Relaxed structures: V on InGaAs2(001)

The contact is strained to fit the semiconductor's face, in one or more orientations, and the learned potential PET-MAD chose the terminations. DFT then relaxed each cell, with the semiconductor's middle held.

A periodic cell with two interfaces (As28Ga13In12V53), relaxed in r2SCAN:
106
Lattice="4.1541 4.1541 0 -8.3083 4.1541 0 2.1322 0.9841 38.5306" pbc="T T T"
As -6.231 4.154 0
As -2.077 4.154 0
As 2.077 4.154 0
In -2.077 2.077 1.597
In 2.077 2.077 1.597
In -2.077 6.231 1.597
As 0 2.077 3.195
As -4.154 6.231 3.195
As 0 6.231 3.195
Ga -4.154 4.154 4.557
Ga 0 4.154 4.557
Ga 4.154 4.154 4.557
As -2.097 4.132 5.918
As 2.097 4.209 5.916
As -6.234 4.101 5.97
In 2.076 2.107 7.448
In -2.15 2.096 7.587
In -2.109 6.146 7.594
As 0.037 2.52 9.003
As -0.034 6.058 9.214
As -4.272 5.989 9.284
Ga -4.654 3.844 10.668
Ga 2.651 3.686 10.843
V 0.173 4.151 10.87
Ga -3.017 7.203 11.003
Ga 0.455 1.472 11.145
As -2.148 4.113 11.219
V -6.123 4.117 12.986
V -1.531 5.719 13.032
V -0.922 2.984 13.079
V 1.587 2.523 13.188
V -3.567 3.585 13.172
V 3.704 4.496 13.198
As 1.006 5.13 13.171
As -4.181 6.081 13.352
V -0.474 6.621 15.146
V 0.563 1.427 15.155
V -1.993 1.993 15.194
V 2.653 3.502 15.221
V -0.004 3.994 15.24
V -2.561 4.58 15.175
V -2.983 7.223 15.262
V -5.191 5.008 15.357
V 1.598 2.486 17.241
V 3.662 4.538 17.221
V -1.511 5.563 17.197
V -1.008 2.98 17.279
V -3.571 3.488 17.255
V -6.181 4.02 17.324
V 1.067 5.064 17.258
V -4.081 6.106 17.302
V 0.547 1.433 19.289
V 2.626 3.514 19.284
V 0.028 4.024 19.275
V -2.555 4.522 19.29
V -5.148 5.072 19.292
V 2.115 6.08 19.263
V -0.47 6.594 19.297
V -3.081 7.128 19.26
V 3.653 4.556 21.249
V 1.582 2.472 21.322
V -1.012 2.981 21.324
V -3.594 3.474 21.282
V -1.523 5.578 21.309
V -4.132 6.074 21.331
V -2.036 8.19 21.319
V 1.052 5.056 21.37
V 0.503 1.418 23.277
V 2.646 3.529 23.251
V -2.578 4.466 23.275
V -5.173 5.048 23.349
V -0.432 6.627 23.321
V -3.061 7.12 23.297
V 0.034 4.012 23.434
V 2.098 6.091 23.412
As 1.605 2.496 25.28
V -4.062 6.123 25.326
V -0.972 2.991 25.436
V 3.711 4.416 25.354
As -1.547 5.526 25.353
V -2.118 8.113 25.392
V -3.592 3.416 25.482
V 0.981 5.057 25.706
As -4.817 4.761 27.239
As 2.83 5.554 27.293
In -3.92 7.337 28.006
In 0.074 3.592 28.263
In 0.235 6.704 28.391
As 2.247 3.079 29.751
As -2.009 7.111 29.863
As -1.927 3.139 30.026
Ga -6.166 5.143 31.131
Ga 2.206 5.106 31.235
Ga -2.098 5.164 31.364
As -4.179 5.142 32.639
As 0.08 5.145 32.603
As 4.266 5.127 32.598
In 0.055 3.061 34.208
In -4.099 7.215 34.208
In 0.055 7.215 34.208
As -2.022 3.061 35.805
As 2.132 3.061 35.805
As -2.022 7.215 35.805
Ga -6.176 5.138 37.168
Ga -2.022 5.138 37.168
Ga 2.132 5.138 37.168

A periodic cell with two interfaces (As56Ga24In24V102), relaxed in r2SCAN:
206
Lattice="8.3083 0 0 0 12.4624 0 0.0552 4.1344 38.0121" pbc="T T T"
As 2.077 0 0
As 6.231 0 0
As 2.077 4.154 0
As 6.231 4.154 0
As 2.077 8.308 0
As 6.231 8.308 0
In 2.077 2.077 1.597
In 6.231 2.077 1.597
In 2.077 6.231 1.597
In 6.231 6.231 1.597
In 2.077 10.385 1.597
In 6.231 10.385 1.597
As 4.154 2.077 3.195
As 8.308 2.077 3.195
As 4.154 6.231 3.195
As 8.308 6.231 3.195
As 4.154 10.385 3.195
As 8.308 10.385 3.195
Ga 4.154 4.154 4.557
Ga 8.308 4.154 4.557
Ga 4.154 8.308 4.557
Ga 8.308 8.308 4.557
Ga 4.154 12.462 4.557
Ga 8.308 12.462 4.557
As 2.066 4.081 5.922
As 6.236 4.125 5.86
As 2.07 8.457 5.899
As 6.24 12.466 5.95
As 6.24 8.296 5.955
As 2.067 12.404 5.969
In 2.07 6.304 7.284
In 6.202 2.126 7.52
In 6.248 6.134 7.493
In 2.08 1.991 7.588
In 6.195 10.386 7.575
In 2.1 10.402 7.735
As 4.046 6.15 8.925
As 0.124 6.19 9.007
As 4.18 2.072 9.172
As 8.254 2.088 9.152
As 4.218 10.396 9.312
As 8.232 10.354 9.378
Ga 7.347 8.045 10.242
Ga 4.611 8.093 10.35
Ga 0.614 4.148 10.445
Ga 3.558 4.156 10.44
Ga 4.851 12.558 10.582
Ga 7.59 12.665 10.61
As 6.231 5.112 11.073
V 7.743 10.281 11.953
As 2.074 1.322 12.14
V 5.911 7.162 12.459
V 8.136 2.164 12.624
V 2.06 3.8 12.559
V 4.324 2.073 12.659
V 4.361 5.262 12.817
V 8.141 5.312 12.791
As 2.17 6.392 12.848
V 3.819 8.269 12.841
As 5.452 10.202 12.787
V 6.263 12.806 12.782
As 8.077 8.107 13.018
V 0.489 12.046 12.983
V 3.628 12.032 13.013
As 2.023 10.056 13.058
As 6.218 3.608 13.207
V 2.078 1.986 14.693
V 6.13 8.432 14.745
V 4.152 3.547 14.804
V 8.28 3.586 14.771
V 4.068 6.741 14.82
V 0.033 9.909 14.829
V 2.04 5.017 14.928
V 8.227 6.647 14.888
V 1.955 8.213 14.891
V 4.038 9.884 14.905
V 6.264 11.403 14.86
V 6.241 1.96 14.999
V 6.177 5.321 14.992
V 4.193 12.99 15.002
V 8.27 13.023 14.991
V 2.044 11.483 15.176
V 2.055 3.532 16.893
V 4.113 5.114 16.926
V 8.267 5.081 16.945
V 2.009 6.638 16.939
V 6.168 6.747 16.947
V 4.091 8.247 16.898
V 8.255 8.212 16.932
V 6.215 9.79 16.875
V 4.145 2.034 17.01
V 8.305 2.028 16.952
V 6.211 3.56 17.017
V 2.014 9.736 17.037
V 4.148 11.298 17.01
V 8.287 11.328 17.029
V 2.067 12.946 17.034
V 6.239 12.905 17.032
V 8.291 3.555 19.014
V 2.042 5.099 18.979
V 6.2 5.085 19.002
V 8.275 6.647 18.995
V 4.122 6.659 18.973
V 2.038 8.202 19.02
V 6.189 8.211 18.962
V 4.134 9.773 18.981
V 6.218 11.333 19.012
V 2.04 14.438 18.997
V 4.127 3.542 19.057
V 8.266 9.742 19.072
V 2.058 11.309 19.092
V 4.155 12.897 19.065
V 8.291 12.874 19.066
V 6.24 14.468 19.076
V 8.292 5.118 21.048
V 4.137 8.193 20.978
V 4.146 11.414 21.036
V 2.014 3.523 21.118
V 4.126 5.029 21.058
V 2.071 6.628 21.072
V 6.185 6.621 21.065
V 8.271 8.232 21.054
V 2.055 9.791 21.09
V 6.2 9.79 21.074
V 8.275 11.309 21.112
V 2.035 12.903 21.128
V 6.234 12.922 21.133
V 8.295 14.415 21.091
V 4.129 14.468 21.117
V 6.249 3.54 21.15
V 4.113 6.523 23.022
V 8.288 6.751 22.989
V 4.117 9.849 22.954
V 4.129 3.419 23.117
V 8.284 3.595 23.133
V 2.084 8.221 23.121
V 6.169 8.209 23.122
V 8.29 12.748 23.137
V 4.146 13.071 23.112
V 2.059 5.082 23.247
V 6.206 5.087 23.218
V 8.278 9.788 23.175
V 2.078 11.356 23.201
V 6.184 11.356 23.2
V 1.999 14.452 23.272
V 6.275 14.454 23.279
As 4.098 8.233 24.885
As 4.121 11.498 25.028
As 8.296 5.399 25.062
V 6.055 6.652 25.133
V 8.322 8.158 25.102
V 2.064 9.767 25.09
V 6.138 9.8 25.118
As 8.268 14.319 25.084
As 4.11 4.819 25.155
V 1.866 3.571 25.258
V 6.379 3.635 25.308
V 2.2 6.638 25.252
V 8.282 11.275 25.315
V 6.246 12.807 25.318
V 2.049 12.899 25.298
V 4.147 14.513 25.351
As 6.724 8.2 26.996
In 1.326 8.357 27.441
In 6.287 5.312 27.719
In 6.385 11.053 27.734
In 2.078 11.255 27.673
In 2.239 14.384 27.732
In 6.194 14.548 27.685
As 2.13 5.642 27.845
As 4.194 10.52 29.204
As 0.094 6.087 29.333
As 4.154 6.097 29.278
As 0.063 14.507 29.281
As 0.085 10.466 29.391
As 4.222 14.53 29.454
Ga 4.182 8.349 30.54
Ga 0.095 4.039 30.743
Ga 0.045 8.301 30.704
Ga 4.18 4.129 30.785
Ga 4.219 12.438 30.757
Ga 0.081 12.519 30.774
As 2.151 8.291 32.032
As 6.237 8.28 32.012
As 2.126 4.123 32.136
As 6.301 4.139 32.087
As 6.298 12.448 32.113
As 2.151 12.451 32.121
In 2.132 6.211 33.689
In 6.286 6.211 33.689
In 2.132 10.366 33.689
In 6.286 10.366 33.689
In 2.132 14.52 33.689
In 6.286 14.52 33.689
As 0.055 6.211 35.287
As 4.209 6.211 35.287
As 0.055 10.366 35.287
As 4.209 10.366 35.287
As 0.055 14.52 35.287
As 4.209 14.52 35.287
Ga 0.055 4.134 36.649
Ga 4.209 4.134 36.649
Ga 0.055 8.288 36.649
Ga 4.209 8.288 36.649
Ga 0.055 12.443 36.649
Ga 4.209 12.443 36.649

A periodic cell with two interfaces (As36Ga15In16V69), relaxed in r2SCAN:
136
Lattice="8.3083 0 0 0 8.3083 0 -0.0321 2.0629 37.4505" pbc="T T T"
As 2.077 0 0
As 6.231 0 0
As 2.077 4.154 0
As 6.231 4.154 0
In 2.077 2.077 1.597
In 6.231 2.077 1.597
In 2.077 6.231 1.597
In 6.231 6.231 1.597
As 0 2.077 3.195
As 4.154 2.077 3.195
As 0 6.231 3.195
As 4.154 6.231 3.195
Ga 0 4.154 4.557
Ga 4.154 4.154 4.557
Ga 0 8.308 4.557
Ga 4.154 8.308 4.557
As 2.082 4.154 5.925
As 6.231 4.154 5.923
As 2.078 8.308 5.925
As 6.233 8.307 5.926
In 2.09 2.075 7.538
In 6.255 2.079 7.536
In 2.091 6.232 7.538
In 6.255 6.227 7.536
As 4.173 1.916 9.144
As 0.018 2.228 9.144
As 0.018 6.074 9.144
As 4.173 6.387 9.145
Ga 4.161 4.151 10.135
Ga 8.227 8.305 10.138
V 4.078 1.903 11.689
V 8.233 2.226 11.709
V 8.234 6.073 11.71
V 4.078 6.397 11.689
Ga 6.095 8.303 11.714
As 1.892 4.149 11.839
As 6.326 4.149 11.81
As 2.131 8.303 11.786
V 4.11 4.149 13.016
V 8.263 8.303 13.075
V 2.029 2.06 13.225
V 6.191 2.063 13.214
V 2.029 6.237 13.225
V 6.191 6.235 13.214
V 4.142 8.303 13.29
V 8.26 4.149 13.362
V 4.128 2.086 14.633
V 4.128 6.21 14.633
V 8.267 2.046 14.673
V 2.053 4.148 14.685
V 6.179 4.148 14.679
V 8.267 6.25 14.673
V 2.025 8.302 14.676
V 6.217 8.302 14.704
V 2.045 2.055 16.18
V 6.196 2.058 16.189
V 4.121 4.147 16.174
V 8.273 4.147 16.23
V 2.045 6.239 16.18
V 6.196 6.236 16.189
V 4.123 8.301 16.209
V 8.271 8.301 16.187
V 4.124 2.047 17.691
V 8.273 2.037 17.706
V 2.042 4.147 17.705
V 6.205 4.147 17.717
V 4.124 6.247 17.69
V 8.273 6.256 17.706
V 2.034 8.301 17.733
V 6.202 8.301 17.742
V 4.119 4.147 19.12
V 2.039 2.037 19.197
V 6.207 2.037 19.212
V 8.276 4.147 19.152
V 2.039 6.256 19.196
V 6.207 6.257 19.212
V 4.117 8.301 19.235
V 8.278 8.3 19.283
V 4.12 2.063 20.725
V 2.041 4.147 20.653
V 6.208 4.147 20.659
V 4.12 6.23 20.725
V 8.279 2.048 20.768
V 8.279 6.246 20.767
V 2.037 8.301 20.791
V 6.204 8.301 20.799
V 4.124 4.147 22.079
V 2.024 2.039 22.217
V 6.223 2.038 22.217
V 8.277 4.147 22.166
V 2.025 6.255 22.217
V 6.223 6.256 22.217
V 4.121 8.301 22.32
V 8.276 8.301 22.316
V 2.008 4.147 23.463
V 6.239 4.147 23.463
V 4.122 2.071 23.593
V 4.122 6.224 23.595
V 8.277 2.259 23.854
V 8.277 6.035 23.855
V 2.266 8.301 24.062
V 5.982 8.301 24.063
As 8.277 8.302 24.869
As 2.207 2.339 25.147
As 6.037 2.339 25.146
V 4.122 4.147 25.081
As 2.207 5.954 25.149
As 6.038 5.954 25.148
In 2.165 8.298 26.96
In 6.077 8.298 26.96
In 2.174 4.145 27.28
In 6.071 4.145 27.279
As 8.276 8.295 28.575
As 8.276 4.141 28.701
As 4.121 8.294 28.781
As 4.122 4.14 29.034
Ga 8.276 2.001 30.061
Ga 8.276 6.28 30.061
Ga 4.122 1.996 30.247
Ga 4.121 6.284 30.248
As 2.003 2.051 31.52
As 6.24 2.051 31.52
As 2.003 6.229 31.52
As 6.24 6.229 31.52
In 2.045 4.14 33.128
In 6.199 4.14 33.128
In 2.045 8.294 33.128
In 6.199 8.294 33.128
As 4.122 4.14 34.725
As 8.276 4.14 34.725
As 4.122 8.294 34.725
As 8.276 8.294 34.725
Ga 4.122 2.063 36.088
Ga 8.276 2.063 36.088
Ga 4.122 6.217 36.088
Ga 8.276 6.217 36.088

A periodic cell with two interfaces (As42Ga17In20V82), relaxed in r2SCAN:
161
Lattice="4.1541 8.3083 0 -8.3083 4.1541 0 0.0862 -2.5481 35.7749" pbc="T T T"
As -6.231 4.154 0
As -2.077 4.154 0
As 2.077 4.154 0
As -2.077 8.308 0
As 2.077 8.308 0
In -2.077 2.077 1.597
In -6.231 6.231 1.597
In -2.077 6.231 1.597
In 2.077 6.231 1.597
In -2.077 10.385 1.597
As -4.154 2.077 3.195
As 0 2.077 3.195
As -4.154 6.231 3.195
As 0 6.231 3.195
As -4.154 10.385 3.195
Ga 0 0 4.557
Ga -4.154 4.154 4.557
Ga 0 4.154 4.557
Ga -4.154 8.308 4.557
Ga 0 8.308 4.557
As -6.226 4.211 5.913
As 2.098 4.253 5.908
As 2.086 8.236 5.928
As -2.097 4.117 5.981
As -2.096 8.294 5.968
In -6.901 6.323 7.309
In -1.313 6.198 7.416
In -1.434 2.008 7.501
In -2.126 10.457 7.507
In 1.834 6.224 7.712
Ga -2.526 0.631 9.627
As -4.934 2.1 9.835
As -7.977 3.428 9.752
Ga -6.299 6.438 9.803
V 0.135 6.416 9.829
As -0.695 3.833 9.916
As -3.826 5.059 9.947
As -2.218 7.655 9.918
V -0.25 1.46 10.906
V 2.405 6.843 10.936
V -2.91 2.945 10.976
V -5.847 4.166 11.072
V -3.004 9.744 11.071
V 1.322 4.381 11.187
V -4.329 7.161 11.23
V -0.254 8.389 11.214
V -1.7 5.64 11.288
V -2.237 0.81 12.385
V -7.872 3.529 12.398
V -5.066 2.202 12.491
V -0.9 3.512 12.54
V -6.47 6.3 12.471
V -5.038 9.117 12.532
V -3.722 4.922 12.581
V 0.499 6.331 12.613
V -2.32 7.734 12.623
V -0.227 1.458 13.837
V -2.98 2.85 13.917
V -5.778 4.241 13.92
V 2.59 7.038 13.901
V -2.982 9.813 13.927
V 1.174 4.193 13.964
V -4.397 6.998 13.995
V -0.2 8.466 13.984
V -1.624 5.606 14.065
V -2.28 0.807 15.347
V -7.846 3.555 15.337
V -5.057 2.182 15.384
V -0.923 3.528 15.383
V -3.68 4.933 15.433
V -6.467 6.312 15.383
V 0.488 6.346 15.383
V -5.061 9.096 15.432
V -2.309 7.731 15.468
V -0.234 1.484 16.788
V -2.982 2.865 16.85
V -5.766 4.253 16.791
V 1.158 4.252 16.829
V 2.563 7.034 16.798
V -0.209 8.443 16.83
V -2.993 9.813 16.84
V -1.606 5.643 16.863
V -4.386 7.03 16.871
V 0.488 6.362 18.245
V -2.288 0.808 18.256
V -5.066 2.214 18.282
V -7.832 3.576 18.256
V -0.907 3.565 18.257
V -3.707 4.954 18.291
V -6.462 6.337 18.26
V -2.297 7.761 18.267
V -5.066 9.127 18.263
V -0.226 1.524 19.71
V -2.979 2.912 19.717
V -5.752 4.284 19.712
V 1.152 4.283 19.697
V -1.597 5.671 19.701
V -4.38 7.056 19.73
V 2.546 7.068 19.678
V -0.199 8.446 19.711
V -2.979 9.825 19.726
V 0.486 -0.56 21.059
V -2.297 0.844 21.121
V 1.868 2.227 21.13
V 3.244 4.977 21.129
V 0.464 6.374 21.123
V -5.06 2.211 21.151
V -0.92 3.627 21.188
V -3.657 5 21.155
V -2.285 7.756 21.178
V -0.192 1.541 22.495
V -3.033 2.958 22.534
V 1.188 4.311 22.47
V -1.612 5.76 22.464
V -4.367 7.063 22.499
V -0.209 8.415 22.509
V -2.984 9.792 22.54
V 2.514 7.059 22.599
V -5.703 4.302 22.693
As 0.45 -0.561 23.619
As -2.26 0.966 23.748
As -5.077 2.106 23.798
As 1.803 2.235 23.802
As 3.296 4.978 23.784
As -3.565 5.076 23.811
As 0.402 6.305 23.781
In -0.971 3.637 24.393
In -2.2 7.82 24.766
In -5.831 3.957 25.759
In -2.136 -0.639 25.871
In 2.271 3.713 26.081
As -0.161 3.728 26.996
As 0.174 -0.503 27.129
As -3.63 3.683 27.108
As -3.71 7.769 27.138
As -0.269 7.894 27.055
Ga -4.103 1.669 28.447
Ga -0.009 5.843 28.43
Ga 0.034 1.616 28.464
Ga -4.001 5.655 28.51
Ga -4.016 9.871 28.517
As -2.021 1.595 29.843
As 2.129 5.749 29.786
As -6.149 5.777 29.804
As -6.128 1.615 29.883
As -1.978 5.757 29.909
In -1.991 -0.471 31.452
In -6.145 3.683 31.452
In -1.991 3.683 31.452
In 2.163 3.683 31.452
In -1.991 7.837 31.452
As 0.086 -0.471 33.049
As -4.068 3.683 33.049
As 0.086 3.683 33.049
As -4.068 7.837 33.049
As 0.086 7.837 33.049
Ga -4.068 1.606 34.412
Ga 0.086 1.606 34.412
Ga -4.068 5.76 34.412
Ga 0.086 5.76 34.412
Ga -4.068 9.914 34.412
